Relaxed structures from a DFT study of these cases:
- an O vacancy near the interface of amorphous SiO2 on amorphous InGaZnO4
- an O vacancy with 2 N in place of 2 O beside it near the interface of amorphous SiO2 on amorphous InGaZnO4

They can include metastable forms and reference structures, such as a clean host or a free molecule. Learned potentials proposed many of the starting structures, and made any amorphous part.

A periodic cell (Ga20In20N2O147Si35Zn20, charge +2), relaxed in r2SCAN:
244
Lattice="11 0 0 0 11 0 0 0 26.3236" pbc="T T T"
Si 9.348 10.097 0.112
O 4.757 10.29 0.097
O 7.653 9.975 0.19
O 6.745 1.902 0.424
O 9.797 0.553 0.518
O 1.568 7.471 0.523
Zn 8.877 2.156 0.55
O 4.662 3.746 0.595
Zn 0.456 5.789 0.59
Ga 6.301 0.16 0.733
O 2.161 2.506 0.744
O 2.104 10.412 0.831
In 5.412 5.806 0.93
O 9.548 6.027 0.997
O 6.62 7.501 1.167
O 10.028 9.027 1.163
In 8.619 7.59 1.859
Ga 0.939 8.726 1.882
Zn 3.031 3.871 1.974
O 9.117 3.234 2.149
In 1.898 0.996 2.2
O 1.097 4.736 2.21
O 6.062 10.81 2.508
O 4.327 5.407 2.704
Zn 4.627 9.389 2.674
O 2.745 8.455 2.838
Ga 10.742 3.603 2.87
O 0.016 7.472 3.085
O 6.054 2.845 3.234
O 0.739 10.237 3.165
Zn 7.896 2.429 3.336
O 0.511 2.025 3.402
O 3.512 10.939 3.355
O 3.186 2.554 3.476
O 8.182 8.549 3.661
Ga 5.572 4.516 3.81
Zn 3.698 6.998 3.757
Zn 7.429 10.292 3.838
O 7.034 5.631 3.909
Zn 0.853 5.908 3.892
In 5.035 1.218 4.028
O 8.562 0.848 4.221
Ga 2.262 9.819 4.152
O 5.161 8.25 4.266
O 10.406 4.503 4.524
In 10.64 0.597 4.676
Zn 6.872 7.419 4.836
In 9.992 8.163 4.757
O 2.45 6.134 4.978
Ga 2.537 2.185 5.171
In 8.444 4.908 5.309
O 6.218 10.925 5.301
O 1.723 0.549 5.454
O 4.809 4.596 5.495
O 7.286 3.196 5.735
O 2.658 9.013 5.722
O 8.642 6.92 5.831
O 10.442 9.844 5.782
O 4.229 1.852 5.96
Zn 5.069 9.36 5.953
O 0.243 7.019 6.106
In 7.869 1.198 6.342
O 1.856 3.537 6.311
Ga 3.168 4.942 6.285
O 10.046 1.829 6.351
Zn 10.845 3.612 6.352
Ga 1.956 7.507 6.527
Ga 5.656 3.518 6.793
O 6.236 7.973 6.907
O 9.414 4.762 7.307
In 2.018 10.456 7.282
O 3.226 6.424 7.434
Ga 10.015 6.606 7.45
O 4.272 10.123 7.599
O 8.095 10.53 7.638
Ga 4.51 0.947 7.69
O 6.124 1.838 7.675
Zn 9.973 9.809 7.655
O 3.965 3.895 7.905
O 6.458 4.914 7.894
Zn 5.264 6.628 7.975
Ga 7.496 8.796 7.971
O 1.643 8.565 8.201
O 2.75 1.232 8.322
Zn 10.329 1.604 8.343
O 9.199 8.052 8.303
Ga 2.361 3.033 8.43
O 0.311 10.937 8.452
O 8.483 2.262 8.569
Ga 7.98 4.063 8.607
O 0.516 3.201 8.749
O 0.446 6.106 8.708
Ga 6.845 1.459 9.434
In 2.329 6.949 9.445
O 4.46 7.566 9.542
Ga 10.818 4.677 9.643
O 5.061 0.664 9.733
O 6.89 8.94 9.73
Zn 4.837 4.125 9.847
In 4.803 9.573 9.805
O 8.954 5.012 9.921
Zn 0.87 9.609 9.988
O 6.585 3.247 10.094
O 3.097 3.071 10.244
O 3.53 5.562 10.636
O 2.802 10.077 10.712
In 3.017 1.104 10.767
Ga 8.05 6.359 10.774
O 10.275 10.405 10.819
O 7.633 0.699 10.932
O 6.383 5.898 11.043
In 8.346 9.69 11.034
O 1.381 7.985 11.114
O 0.568 4.937 11.306
Ga 4.81 6.753 11.399
O 9.636 2.621 11.504
Zn 2.402 4.255 11.602
O 9.045 7.597 11.553
Ga 10.457 0.965 11.772
O 1.18 1.598 11.862
In 7.637 2.568 11.965
O 4.768 8.571 12.027
In 0.165 6.91 12.412
Zn 10.514 3.932 12.643
N 5.681 2.833 12.654
In 2.687 9.043 12.716
O 3.541 1.032 12.862
O 7.616 9.492 13.007
O 4.444 5.966 13.195
O 9.886 0.137 13.402
Si 4.977 1.452 13.469
O 2.43 4.342 13.51
N 9.941 5.561 13.493
Ga 5.764 9.171 13.544
O 5.901 0.141 13.575
O 2.067 7.084 13.566
Zn 8.561 7.867 13.614
O 10.433 8.489 13.668
O 1.342 10.348 13.787
In 1.718 1.633 13.913
Zn 7.87 0.206 13.986
Si 2.979 5.812 13.963
O 8.204 2.132 14.104
O 10.852 2.727 14.135
Si 10.792 9.977 14.14
In 5.289 4.262 14.211
O 6.602 7.684 14.391
O 4.061 9.254 14.495
O 4.807 2.328 14.821
Si 9.479 2.605 15.025
Si 9.732 5.499 15.184
O 6.552 5.174 15.399
O 3.475 5.673 15.526
O 8.656 6.717 15.501
O 9.134 4.062 15.629
Si 6.994 6.679 15.609
O 10.348 10.079 15.705
O 2.196 1.967 15.828
O 0.063 5.74 16.069
Si 4.049 9.683 16.082
O 9.774 1.587 16.239
O 5.386 10.581 16.255
O 7.886 10.847 16.396
O 2.743 10.507 16.527
Si 9.5 0.056 16.669
O 4.432 3.787 17.01
O 6.567 7.258 17.041
Si 2.456 1.015 17.097
Si 3.539 5.126 17.072
O 4.214 8.431 17.066
Si 6.495 0.206 17.232
O 6.272 1.803 17.362
O 2.036 4.883 17.6
Si 0.544 5.531 17.599
Si 4.944 2.561 17.938
Si 5.214 7.476 17.903
O 3.738 1.484 17.983
O 1.191 1.004 18.093
O 4.356 6.117 18.055
O 0.609 7.013 18.249
O 9.876 10.794 18.201
O 10.531 4.596 18.452
O 6.482 10.546 18.703
Si 10.903 0.763 19.027
O 10.053 2.116 19.274
O 5.743 8.098 19.304
O 5.338 3.132 19.397
O 2.621 8.126 19.59
Si 10.319 3.632 19.741
Si 1.167 7.413 19.702
Si 5.875 9.623 19.892
O 4.347 9.988 20.302
O 0.345 0.086 20.41
O 3.129 4.062 20.416
O 0.173 8.453 20.441
O 0.657 3.564 20.631
O 1.337 6.074 20.579
Si 4.707 3.889 20.67
O 9.109 4.166 20.698
O 5.289 5.391 20.865
Si 3.341 8.85 20.859
Si 1.775 4.611 21.082
O 6.728 9.785 21.244
Si 0.62 9.767 21.294
O 4.073 7.69 21.741
O 2.184 9.602 21.698
O 4.966 3.036 22.016
Si 5.028 6.429 22.081
Si 8.831 3.993 22.285
O 7.544 3.06 22.538
O 6.491 6.979 22.453
O 1.927 4.704 22.683
O 10.811 9.873 22.665
O 6.067 0.851 22.844
Si 6.745 10.383 22.775
O 8.915 8.065 22.871
Si 6.112 2.448 22.99
O 10.179 3.443 22.989
O 8.554 5.428 23.06
O 8.321 10.629 23.103
Si 7.869 6.907 23.248
O 4.374 5.574 23.324
Si 9.444 9.516 23.403
O 6.073 9.396 23.844
Si 2.926 5.057 23.889
O 5.78 2.882 24.525
Si 10.585 3.439 24.563
O 2.358 6.343 24.715
O 0.746 2.347 24.826
O 2.976 3.699 24.799
O 7.593 6.951 24.86
O 9.743 9.496 24.986
O 2.844 9.081 25.086
O 2.999 0.918 25.157
O 10.915 4.921 25.186
O 9.136 3.165 25.291
Si 2.254 2.37 25.44
In 8.718 5.266 25.621
In 6.178 8.463 25.632
Si 2.759 7.563 25.702
Si 3.158 10.465 25.912
Si 5.961 3.214 26.095
O 4.314 7.267 26.178
O 6.889 4.556 26.321

A periodic cell (Ga20In20N2O147Si35Zn20, charge +3, net moment 1 μB), relaxed in r2SCAN:
244
Lattice="11 0 0 0 11 0 0 0 26.3236" pbc="T T T"
Si 9.318 10.106 0.12
O 4.745 10.284 0.126
O 7.632 9.99 0.196
O 6.73 1.913 0.388
O 9.755 0.569 0.549
O 1.562 7.485 0.529
Zn 8.83 2.177 0.612
O 4.668 3.774 0.574
Zn 0.463 5.802 0.582
Ga 6.285 0.18 0.733
O 2.188 2.522 0.742
O 2.09 10.425 0.824
In 5.42 5.815 0.912
O 9.549 6.012 1.01
O 6.643 7.497 1.169
O 10.009 9.048 1.176
In 8.631 7.583 1.893
Ga 0.941 8.75 1.886
Zn 3.041 3.886 1.965
In 1.907 1.019 2.194
O 9.059 3.209 2.224
O 1.075 4.741 2.204
O 6.064 10.828 2.511
Zn 4.603 9.41 2.64
O 4.319 5.436 2.691
O 2.715 8.475 2.846
Ga 10.709 3.629 2.879
O 10.986 7.495 3.102
O 0.75 10.279 3.141
O 6.025 2.875 3.191
O 3.512 10.95 3.347
O 0.493 2.05 3.38
Zn 7.864 2.475 3.51
O 3.176 2.566 3.472
O 8.179 8.536 3.706
Ga 5.558 4.541 3.796
Zn 3.675 7.019 3.752
Zn 0.842 5.917 3.858
Zn 7.4 10.275 3.852
In 5.034 1.237 4.002
O 7.028 5.65 3.963
O 5.146 8.275 4.236
Ga 2.252 9.848 4.167
O 8.557 0.81 4.256
O 10.366 4.533 4.526
In 10.653 0.594 4.621
In 9.975 8.131 4.813
Zn 6.832 7.429 4.869
O 2.407 6.17 4.975
Ga 2.565 2.214 5.182
O 6.188 10.926 5.297
O 1.766 0.569 5.441
In 8.397 4.935 5.399
O 4.786 4.614 5.476
O 7.294 3.129 5.622
O 2.689 9.009 5.722
O 10.674 9.806 5.721
O 8.614 6.966 5.943
Zn 5.014 9.352 5.944
O 4.274 1.913 5.961
O 0.188 7.021 6.213
O 1.854 3.554 6.306
Zn 10.844 3.576 6.287
Ga 3.15 4.969 6.272
In 7.871 1.173 6.379
O 10.078 1.756 6.365
Ga 1.92 7.528 6.538
Ga 5.647 3.488 6.736
O 6.149 7.928 6.877
O 9.437 4.666 7.29
O 8.192 10.244 7.343
In 2.058 10.476 7.274
O 3.173 6.422 7.441
Ga 9.977 6.497 7.536
Zn 10.045 10.122 7.479
O 4.277 10.168 7.582
Ga 4.515 0.987 7.702
O 6.159 1.814 7.672
O 6.538 4.863 7.766
O 3.996 3.919 7.909
Ga 7.462 8.659 7.949
Zn 5.271 6.57 8.025
O 1.611 8.605 8.198
O 2.755 1.274 8.305
Zn 10.372 1.7 8.395
O 0.357 0.005 8.474
O 8.477 2.161 8.538
Ga 2.401 3.075 8.468
O 8.747 7.447 8.642
Ga 7.963 3.992 8.678
O 0.568 3.219 8.81
O 0.412 6.13 8.799
In 2.335 6.975 9.445
Ga 6.799 1.489 9.495
O 4.416 7.643 9.484
O 6.874 9.159 9.644
O 5.022 0.728 9.736
Ga 10.849 4.661 9.726
Zn 4.882 4.191 9.827
In 4.782 9.629 9.807
O 8.999 4.914 9.955
Zn 0.865 9.634 9.968
O 6.619 3.295 10.07
O 3.135 3.107 10.28
Ga 8.165 6.582 10.284
O 3.6 5.604 10.615
O 6.449 6.118 10.623
O 2.77 10.119 10.685
In 2.995 1.143 10.79
O 10.247 10.417 10.775
O 7.598 0.739 10.982
In 8.318 9.724 11.04
O 1.369 8.023 11.082
Ga 4.912 6.814 11.334
O 0.66 4.942 11.367
O 9.614 2.605 11.492
O 9.032 7.548 11.569
Zn 2.52 4.329 11.657
Ga 10.43 0.954 11.776
O 1.158 1.577 11.887
In 7.613 2.626 12.011
O 4.792 8.661 11.962
In 0.132 6.95 12.348
Zn 10.573 3.855 12.611
N 5.649 2.811 12.728
In 2.704 9.075 12.678
O 3.532 0.979 12.868
O 7.613 9.513 12.985
O 4.553 6.164 13.146
O 9.88 0.099 13.397
Si 4.952 1.404 13.527
O 2.067 7.136 13.515
Ga 5.749 9.191 13.525
O 5.915 0.121 13.581
O 2.744 4.426 13.571
N 10.116 5.491 13.556
Zn 8.501 7.876 13.557
O 10.395 8.443 13.682
O 1.318 10.292 13.794
In 1.689 1.495 13.948
Si 3.124 5.998 13.931
Zn 7.868 0.209 14.005
O 8.227 2.126 14.111
O 10.875 2.703 14.133
Si 10.764 9.929 14.15
In 5 4.129 14.374
O 6.591 7.738 14.384
O 4.054 9.272 14.485
O 4.733 2.149 14.928
Si 9.508 2.584 15.03
O 6.551 5.118 15.107
Si 9.73 5.475 15.245
O 8.606 6.657 15.375
O 3.537 5.875 15.533
Si 6.931 6.601 15.492
O 9.156 4.034 15.659
O 10.33 10.048 15.713
O 2.032 1.961 15.856
O 0.033 5.792 16.116
Si 4.068 9.703 16.075
O 9.815 1.567 16.238
O 5.407 10.592 16.259
O 7.893 10.879 16.393
O 2.77 10.539 16.523
Si 9.509 0.048 16.681
O 4.459 3.89 16.883
O 6.522 7.076 16.969
O 4.253 8.441 17.044
Si 2.431 1.035 17.103
Si 3.543 5.23 17.053
Si 6.501 0.257 17.223
O 6.275 1.858 17.32
O 2.047 4.913 17.546
Si 0.555 5.557 17.63
Si 4.944 2.643 17.847
O 3.724 1.594 17.916
Si 5.242 7.473 17.878
O 4.322 6.159 18.113
O 1.228 0.96 18.17
O 9.885 10.792 18.212
O 0.622 7.032 18.279
O 10.562 4.603 18.475
O 6.503 10.626 18.707
Si 10.901 0.758 19.056
O 5.837 8.137 19.229
O 10.062 2.124 19.271
O 5.319 3.251 19.295
O 2.632 8.131 19.609
Si 1.177 7.428 19.736
Si 10.336 3.632 19.759
Si 5.91 9.649 19.861
O 4.373 9.988 20.257
O 3.131 4.093 20.417
O 0.297 0.102 20.462
O 0.192 8.468 20.48
Si 4.716 3.934 20.623
O 1.329 6.079 20.6
O 0.668 3.558 20.656
O 9.129 4.176 20.716
O 5.295 5.432 20.853
Si 3.363 8.877 20.855
Si 1.778 4.618 21.097
O 6.74 9.789 21.232
Si 0.639 9.787 21.326
O 4.104 7.73 21.747
O 2.216 9.651 21.69
O 5.009 3.042 21.938
Si 5.041 6.455 22.079
Si 8.844 4.001 22.299
O 6.509 6.984 22.461
O 7.561 3.072 22.553
O 1.928 4.711 22.698
O 10.857 9.867 22.717
O 6.082 0.861 22.825
Si 6.765 10.394 22.759
O 8.939 8.074 22.877
Si 6.116 2.458 22.957
O 10.176 3.433 23.02
O 8.573 5.435 23.089
O 8.345 10.639 23.078
O 4.378 5.593 23.317
Si 7.887 6.923 23.252
Si 9.462 9.529 23.407
O 6.1 9.417 23.846
Si 2.94 5.065 23.89
O 5.756 2.899 24.488
Si 10.602 3.43 24.583
O 2.368 6.337 24.739
O 0.768 2.348 24.84
O 2.997 3.703 24.794
O 7.611 6.976 24.866
O 9.727 9.522 24.999
O 2.842 9.086 25.086
O 3.021 0.924 25.16
O 10.916 4.93 25.184
Si 2.281 2.377 25.438
O 9.177 3.165 25.362
In 8.721 5.283 25.605
In 6.189 8.474 25.631
Si 2.762 7.572 25.709
Si 3.154 10.469 25.912
Si 5.953 3.229 26.057
O 4.319 7.29 26.191
O 6.894 4.563 26.284

A periodic cell (Ga20In20N2O147Si35Zn20, charge +3, net moment 1 μB), relaxed in r2SCAN:
244
Lattice="11 0 0 0 11 0 0 0 26.3236" pbc="T T T"
Si 9.312 10.096 0.115
O 4.734 10.27 0.135
O 7.625 9.973 0.193
O 6.733 1.899 0.405
O 9.746 0.559 0.546
O 1.56 7.467 0.523
Zn 8.835 2.172 0.623
O 4.663 3.75 0.585
Zn 0.452 5.79 0.597
Ga 6.282 0.165 0.734
O 2.179 2.504 0.753
O 2.071 10.4 0.834
In 5.41 5.798 0.905
O 9.534 6.014 0.998
O 6.609 7.498 1.17
O 10.007 9.04 1.169
In 8.604 7.584 1.86
Ga 0.95 8.738 1.871
Zn 3.036 3.873 1.976
In 1.901 1.001 2.204
O 9.075 3.223 2.223
O 1.086 4.733 2.211
O 6.07 10.819 2.514
Zn 4.633 9.392 2.644
O 4.33 5.415 2.692
O 2.76 8.457 2.83
Ga 10.732 3.611 2.888
O 0.023 7.478 3.075
O 6.034 2.857 3.21
O 0.745 10.231 3.177
O 3.518 10.942 3.341
O 0.479 2.013 3.373
Zn 7.876 2.478 3.494
O 3.167 2.555 3.483
Zn 3.712 7.002 3.745
O 8.189 8.561 3.663
Ga 5.576 4.531 3.796
Zn 7.43 10.298 3.842
O 7.041 5.643 3.93
Zn 0.861 5.916 3.886
In 5.034 1.226 4.016
Ga 2.28 9.816 4.143
O 8.565 0.836 4.264
O 5.172 8.261 4.26
O 10.409 4.521 4.532
In 10.66 0.592 4.679
Zn 6.88 7.433 4.846
In 10.008 8.176 4.75
O 2.46 6.146 4.971
Ga 2.559 2.198 5.193
O 6.222 10.923 5.296
In 8.444 4.936 5.352
O 1.742 0.56 5.455
O 4.812 4.59 5.481
O 7.318 3.167 5.654
O 2.682 9.021 5.718
O 8.649 6.954 5.84
O 10.465 9.846 5.796
Zn 5.065 9.359 5.949
O 4.253 1.863 5.962
O 0.252 7.03 6.104
O 1.875 3.552 6.323
Zn 10.866 3.636 6.345
Ga 3.183 4.955 6.284
In 7.907 1.2 6.383
O 10.092 1.836 6.351
Ga 1.969 7.515 6.511
Ga 5.676 3.517 6.766
O 6.241 7.976 6.901
O 9.447 4.768 7.307
In 2.043 10.471 7.277
O 3.235 6.439 7.425
Ga 10.042 6.607 7.461
O 4.29 10.139 7.583
O 8.106 10.514 7.65
Ga 4.532 0.961 7.703
O 6.151 1.85 7.656
Zn 9.986 9.803 7.661
O 6.516 4.923 7.808
O 3.996 3.915 7.916
Zn 5.284 6.619 7.98
Ga 7.512 8.777 7.969
O 1.642 8.591 8.194
O 2.763 1.25 8.323
Zn 10.364 1.636 8.343
O 9.218 8.044 8.324
O 8.51 2.248 8.527
Ga 2.395 3.058 8.452
O 0.317 10.953 8.458
Ga 7.963 4.047 8.654
O 0.471 6.12 8.714
O 0.549 3.213 8.779
Ga 6.872 1.468 9.423
In 2.35 6.964 9.434
O 4.459 7.586 9.522
O 5.083 0.669 9.71
Ga 10.838 4.695 9.651
O 6.919 8.887 9.74
In 4.827 9.58 9.815
Zn 4.875 4.154 9.858
O 8.97 5.041 9.909
O 6.635 3.269 10.049
Zn 0.88 9.614 9.963
O 3.135 3.084 10.27
O 3.531 5.582 10.637
Ga 8.022 6.402 10.706
O 2.8 10.092 10.686
In 3.006 1.117 10.776
O 10.286 10.393 10.809
O 7.628 0.691 10.923
O 6.351 5.911 10.914
In 8.351 9.69 11.035
O 1.375 8.012 11.087
O 0.59 4.951 11.32
Ga 4.81 6.765 11.41
O 9.588 2.604 11.47
Zn 2.433 4.279 11.629
O 9.033 7.535 11.622
Ga 10.439 0.967 11.768
O 1.162 1.606 11.869
In 7.588 2.56 11.984
O 4.771 8.604 12
In 0.156 6.936 12.374
Zn 10.524 3.867 12.589
N 5.632 2.805 12.691
In 2.692 9.079 12.702
O 3.519 0.983 12.862
O 7.609 9.51 12.985
O 4.474 6.049 13.204
O 9.872 0.116 13.386
Si 4.94 1.412 13.512
O 2.557 4.38 13.545
O 2.046 7.12 13.539
Ga 5.745 9.188 13.538
O 5.899 0.125 13.567
N 10.081 5.497 13.552
Zn 8.534 7.945 13.669
O 10.423 8.469 13.672
O 1.324 10.332 13.783
In 1.694 1.574 13.939
Zn 7.855 0.204 14.017
Si 3.016 5.905 13.959
O 8.199 2.124 14.102
O 10.841 2.717 14.112
Si 10.777 9.962 14.139
In 5.059 4.156 14.331
O 6.585 7.745 14.418
O 4.042 9.269 14.485
O 4.739 2.193 14.899
Si 9.483 2.587 15.018
O 6.579 5.125 15.131
Si 9.726 5.468 15.247
O 8.619 6.674 15.405
O 3.465 5.771 15.543
Si 6.94 6.609 15.524
O 9.133 4.034 15.656
O 10.325 10.057 15.699
O 2.025 1.949 15.862
O 0.039 5.757 16.116
Si 4.051 9.691 16.078
O 9.792 1.57 16.226
O 5.393 10.58 16.249
O 7.882 10.863 16.378
O 2.752 10.517 16.532
Si 9.498 0.049 16.671
O 4.456 3.853 16.926
O 6.518 7.061 17.001
O 4.246 8.419 17.032
Si 2.417 1.02 17.103
Si 3.515 5.168 17.077
Si 6.492 0.23 17.219
O 6.268 1.828 17.332
O 2.022 4.856 17.588
Si 0.539 5.523 17.64
O 3.717 1.552 17.927
Si 4.937 2.603 17.874
Si 5.215 7.448 17.885
O 4.29 6.138 18.104
O 1.213 0.949 18.172
O 9.868 10.786 18.201
O 0.619 7.004 18.277
O 10.522 4.591 18.48
O 6.495 10.58 18.695
Si 10.887 0.744 19.053
O 5.798 8.107 19.244
O 10.042 2.107 19.276
O 5.318 3.196 19.328
O 2.626 8.118 19.603
Si 1.176 7.405 19.731
Si 10.31 3.615 19.763
Si 5.894 9.624 19.862
O 4.362 9.978 20.264
O 3.118 4.05 20.418
O 0.274 0.076 20.456
O 0.184 8.441 20.474
Si 4.702 3.901 20.638
O 1.339 6.059 20.599
O 0.647 3.546 20.653
O 9.107 4.156 20.727
O 5.27 5.407 20.852
Si 3.352 8.862 20.854
Si 1.768 4.592 21.095
O 6.732 9.767 21.227
Si 0.624 9.763 21.319
O 4.091 7.713 21.747
O 2.201 9.633 21.686
O 4.991 3.029 21.966
Si 5.024 6.434 22.077
Si 8.831 3.981 22.31
O 6.496 6.958 22.455
O 7.548 3.051 22.568
O 1.918 4.68 22.697
O 10.843 9.841 22.71
O 6.069 0.84 22.822
Si 6.753 10.374 22.754
O 8.922 8.053 22.88
Si 6.104 2.436 22.97
O 10.168 3.418 23.026
O 8.559 5.415 23.102
O 8.332 10.619 23.075
O 4.365 5.574 23.318
Si 7.868 6.904 23.256
Si 9.449 9.509 23.403
O 6.084 9.397 23.838
Si 2.925 5.046 23.889
O 5.748 2.865 24.505
Si 10.595 3.414 24.589
O 2.348 6.326 24.722
O 0.76 2.331 24.847
O 2.985 3.691 24.804
O 7.59 6.96 24.869
O 9.719 9.51 24.994
O 2.833 9.074 25.089
O 3.008 0.907 25.175
O 10.91 4.912 25.194
Si 2.271 2.363 25.449
O 9.167 3.147 25.362
In 8.713 5.266 25.599
In 6.165 8.461 25.624
Si 2.752 7.553 25.697
Si 3.142 10.451 25.923
Si 5.949 3.208 26.068
O 4.309 7.263 26.169
O 6.886 4.547 26.286

A periodic cell (Ga20In20N2O147Si35Zn20, charge +4), relaxed in r2SCAN:
244
Lattice="11 0 0 0 11 0 0 0 26.3236" pbc="T T T"
Si 9.332 10.115 0.102
O 4.743 10.286 0.145
O 7.643 10.001 0.183
O 6.735 1.923 0.384
O 1.574 7.484 0.533
O 9.773 0.571 0.552
Zn 8.848 2.175 0.552
O 4.675 3.781 0.585
Zn 0.471 5.809 0.57
Ga 6.292 0.186 0.729
O 2.182 2.522 0.744
O 2.085 10.416 0.828
In 5.433 5.826 0.933
O 9.56 6.02 1.01
O 6.656 7.509 1.171
O 10.022 9.048 1.151
In 8.646 7.598 1.888
Ga 0.944 8.763 1.873
Zn 3.053 3.885 1.957
In 1.901 1.017 2.19
O 9.097 3.212 2.169
O 1.086 4.746 2.2
O 6.069 10.85 2.514
Zn 4.599 9.426 2.63
O 4.322 5.437 2.708
Ga 10.726 3.626 2.865
O 2.708 8.482 2.852
O 10.978 7.509 3.103
O 0.743 10.29 3.144
O 6.049 2.881 3.24
O 0.519 2.064 3.414
Zn 7.879 2.426 3.377
O 3.504 10.958 3.356
O 3.2 2.58 3.481
O 8.178 8.541 3.712
Ga 5.548 4.544 3.826
Zn 0.849 5.929 3.828
Zn 3.675 7.028 3.753
Zn 7.395 10.281 3.857
In 5.027 1.244 4.011
O 7.021 5.652 3.958
O 8.549 0.833 4.249
O 5.141 8.291 4.232
Ga 2.244 9.849 4.167
O 10.362 4.524 4.518
In 10.64 0.596 4.622
In 9.967 8.125 4.82
Zn 6.825 7.432 4.851
O 2.392 6.183 4.979
Ga 2.544 2.218 5.172
O 6.182 10.948 5.315
In 8.403 4.912 5.354
O 1.753 0.575 5.457
O 4.785 4.648 5.515
O 7.25 3.17 5.742
O 2.675 9.019 5.732
O 10.656 9.809 5.724
O 8.61 6.937 5.943
Zn 5.015 9.365 5.943
O 4.258 1.926 5.981
O 0.172 7.025 6.237
O 1.825 3.551 6.297
Zn 10.822 3.56 6.274
Ga 3.117 4.965 6.269
In 7.825 1.182 6.374
O 10.039 1.748 6.381
Ga 1.906 7.533 6.53
Ga 5.613 3.493 6.778
O 6.142 7.932 6.874
O 9.396 4.651 7.301
In 2.039 10.477 7.277
O 3.153 6.425 7.442
O 8.166 10.251 7.362
Ga 9.939 6.487 7.529
Zn 10.019 10.151 7.472
O 4.268 10.166 7.606
Ga 4.495 0.984 7.694
O 6.124 1.814 7.748
O 3.939 3.926 7.918
O 6.425 4.823 7.955
Zn 5.214 6.593 7.971
Ga 7.444 8.66 7.961
O 1.609 8.606 8.215
O 2.752 1.262 8.349
Zn 10.344 1.696 8.397
O 0.344 0.005 8.481
Ga 2.384 3.067 8.496
O 8.448 2.155 8.596
O 8.697 7.41 8.648
Ga 7.97 3.979 8.668
O 0.553 3.202 8.829
O 0.379 6.123 8.818
In 2.318 6.959 9.435
O 4.416 7.624 9.489
Ga 6.776 1.478 9.561
Ga 10.821 4.644 9.724
O 6.857 9.15 9.662
O 5.016 0.702 9.834
Zn 4.917 4.231 9.783
In 4.763 9.618 9.804
O 8.976 4.883 9.98
Zn 0.851 9.603 9.953
O 6.588 3.249 10.227
O 3.137 3.1 10.307
Ga 8.131 6.55 10.288
O 3.577 5.602 10.631
O 6.449 6.074 10.748
O 2.756 10.104 10.723
In 2.973 1.129 10.772
O 10.228 10.371 10.765
O 7.63 0.74 11.05
O 1.364 7.993 11.083
In 8.298 9.695 11.063
Ga 4.89 6.818 11.314
O 0.638 4.906 11.383
O 9.658 2.6 11.516
O 9.024 7.535 11.546
Ga 10.417 0.911 11.745
Zn 2.519 4.318 11.668
O 1.147 1.521 11.886
O 4.777 8.632 11.969
In 7.647 2.641 12.053
In 0.102 6.933 12.331
Zn 10.547 3.877 12.63
In 2.686 9.054 12.677
O 3.494 1.028 12.94
N 5.659 2.818 12.914
O 7.629 9.44 13.021
O 4.505 6.21 13.18
O 9.902 0.087 13.395
Si 4.982 1.297 13.403
O 5.906 0.027 13.458
N 10.048 5.483 13.516
O 2.004 7.153 13.538
Zn 8.511 7.776 13.533
Ga 5.753 9.088 13.531
O 2.754 4.44 13.591
O 10.386 8.417 13.667
O 1.313 10.254 13.827
In 1.596 1.439 13.946
Zn 7.883 0.156 13.993
Si 3.057 6.032 13.953
O 8.253 2.084 14.093
O 10.872 2.745 14.145
Si 10.75 9.89 14.152
In 4.991 4.366 14.363
O 6.605 7.688 14.438
O 4.054 9.239 14.488
O 5.463 2.324 14.589
Si 9.492 2.579 15.036
O 6.609 5.114 15.198
Si 9.772 5.453 15.218
O 8.675 6.66 15.412
O 3.513 5.904 15.545
Si 7.01 6.599 15.569
O 2.296 1.907 15.745
O 9.157 4.028 15.658
O 10.289 10.007 15.706
O 0.088 5.739 16.086
Si 4.083 9.688 16.076
O 9.84 1.537 16.206
O 5.368 10.682 16.178
O 7.873 10.893 16.376
O 2.773 10.474 16.582
Si 9.494 0.027 16.673
O 4.429 3.853 16.798
O 6.629 7.075 17.049
O 4.376 8.448 17.041
Si 2.469 1.012 17.072
Si 3.55 5.223 17.056
Si 6.473 0.27 17.195
O 6.251 1.876 17.288
O 2.068 4.906 17.573
Si 0.566 5.543 17.624
Si 4.93 2.656 17.843
O 3.729 1.584 17.932
Si 5.311 7.457 17.909
O 1.181 1.027 18.033
O 4.384 6.133 18.084
O 9.879 10.793 18.201
O 0.621 7.024 18.258
O 10.566 4.591 18.456
O 6.445 10.608 18.66
Si 10.917 0.777 19.005
O 10.062 2.125 19.256
O 5.298 3.31 19.261
O 5.852 8.123 19.277
O 2.628 8.099 19.605
Si 1.157 7.426 19.724
Si 10.341 3.631 19.751
Si 5.889 9.656 19.862
O 4.348 9.977 20.242
O 0.392 0.116 20.381
O 3.134 4.149 20.417
O 0.176 8.49 20.439
O 0.68 3.553 20.639
Si 4.717 3.97 20.618
O 1.275 6.083 20.605
O 9.133 4.181 20.7
O 5.321 5.455 20.851
Si 3.35 8.859 20.851
Si 1.765 4.633 21.1
O 6.723 9.839 21.224
Si 0.64 9.804 21.284
O 2.202 9.625 21.688
O 4.101 7.73 21.752
O 5.017 3.057 21.914
Si 5.048 6.464 22.087
Si 8.848 4.019 22.285
O 7.564 3.09 22.545
O 6.507 7.011 22.478
O 10.822 9.932 22.65
O 1.922 4.717 22.701
O 6.064 0.887 22.837
Si 6.746 10.423 22.762
O 8.94 8.102 22.861
Si 6.117 2.485 22.952
O 10.188 3.455 22.996
O 8.581 5.456 23.067
O 8.324 10.664 23.084
Si 7.9 6.942 23.245
O 4.381 5.586 23.31
Si 9.457 9.561 23.382
O 6.085 9.438 23.846
Si 2.944 5.063 23.89
O 5.761 2.933 24.483
Si 10.608 3.447 24.559
O 2.38 6.332 24.746
O 0.764 2.358 24.835
O 3 3.699 24.793
O 7.635 6.995 24.862
O 9.747 9.556 24.972
O 2.851 9.084 25.09
O 3.014 0.921 25.168
O 10.919 4.942 25.176
O 9.172 3.185 25.321
Si 2.276 2.376 25.437
In 8.724 5.297 25.605
In 6.197 8.476 25.626
Si 2.774 7.57 25.713
Si 3.154 10.466 25.917
Si 5.958 3.244 26.055
O 4.332 7.292 26.196
O 6.899 4.576 26.294
